Relaxed crystal structures

Li3Zn3Ge6O16 (P21), relaxed in r2SCAN:
{"group": "P2_1", "cell": {"a": 8.275, "b": 8.276, "c": 8.272, "beta": 90.03}, "sites": [["Li", "2a", 0.1226, 0, 0.1223], ["Li", "2a", 0.2486, 0.6274, -0.0005], ["Li", "2a", 0.3735, 0.7507, 0.6282], ["Zn", "2a", 0.0024, 0.8746, 0.7537], ["Zn", "2a", 0.2525, 0.1231, 0.4962], ["Zn", "2a", 0.5024, 0.3794, 0.7487], ["Ge", "2a", 0.1208, 0.254, 0.8783], ["Ge", "2a", 0.1265, 0.5046, 0.6317], ["Ge", "2a", 0.1267, 0.7531, 0.3709], ["Ge", "2a", 0.3741, 0.996, 0.8763], ["Ge", "2a", 0.3791, 0.2516, 0.1256], ["Ge", "2a", 0.3775, 0.5015, 0.3743], ["O", "2a", 0.1006, 0.7466, 0.145], ["O", "2a", 0.105, 0.9785, 0.378], ["O", "2a", 0.1143, 0.2627, 0.6354], ["O", "2a", 0.1217, 0.7292, 0.6052], ["O", "2a", 0.1304, 0.4803, 0.8526], ["O", "2a", 0.1375, 0.5133, 0.3876], ["O", "2a", 0.1457, 0.2546, 0.1026], ["O", "2a", 0.1491, 0.0214, 0.8716], ["O", "2a", 0.3524, 0.7327, 0.3715], ["O", "2a", 0.3569, 0.4982, 0.6008], ["O", "2a", 0.3629, 0.2386, 0.8869], ["O", "2a", 0.3721, 0.2697, 0.3518], ["O", "2a", 0.3783, 0.0257, 0.1062], ["O", "2a", 0.3883, 0.4886, 0.1385], ["O", "2a", 0.3943, 0.7743, 0.8798], ["O", "2a", 0.3969, 0.0048, 0.644]]}

Li2Zn3Ge6O16 (P21), relaxed in r2SCAN:
{"group": "P2_1", "cell": {"a": 8.199, "b": 8.197, "c": 8.21, "beta": 90.15}, "sites": [["Li", "2a", 0.1231, 0, 0.1233], ["Li", "2a", 0.2489, 0.6286, 0.0003], ["Zn", "2a", -0.002, 0.3726, 0.2464], ["Zn", "2a", 0.2536, 0.1239, 0.4957], ["Zn", "2a", 0.4967, 0.8776, 0.2509], ["Ge", "2a", 0.1222, 0.2543, 0.8764], ["Ge", "2a", 0.1275, 0.7526, 0.374], ["Ge", "2a", 0.1304, 0.506, 0.6301], ["Ge", "2a", 0.3742, 0.994, 0.8733], ["Ge", "2a", 0.3794, 0.5013, 0.3757], ["Ge", "2a", 0.3822, 0.2516, 0.1272], ["O", "2a", 0.0989, 0.7455, 0.146], ["O", "2a", 0.1057, 0.9769, 0.3797], ["O", "2a", 0.1146, 0.2627, 0.6358], ["O", "2a", 0.1111, 0.7265, 0.603], ["O", "2a", 0.1316, 0.4828, 0.8506], ["O", "2a", 0.1353, 0.5134, 0.3886], ["O", "2a", 0.144, 0.255, 0.1], ["O", "2a", 0.1492, 0.0193, 0.8702], ["O", "2a", 0.3488, 0.7301, 0.3627], ["O", "2a", 0.3561, 0.4871, 0.598], ["O", "2a", 0.3603, 0.2384, 0.8864], ["O", "2a", 0.3606, 0.2723, 0.3482], ["O", "2a", 0.3779, 0.0268, 0.1074], ["O", "2a", 0.3878, 0.4892, 0.1375], ["O", "2a", 0.3948, 0.7756, 0.8924], ["O", "2a", 0.3989, 0.0146, 0.6452]]}
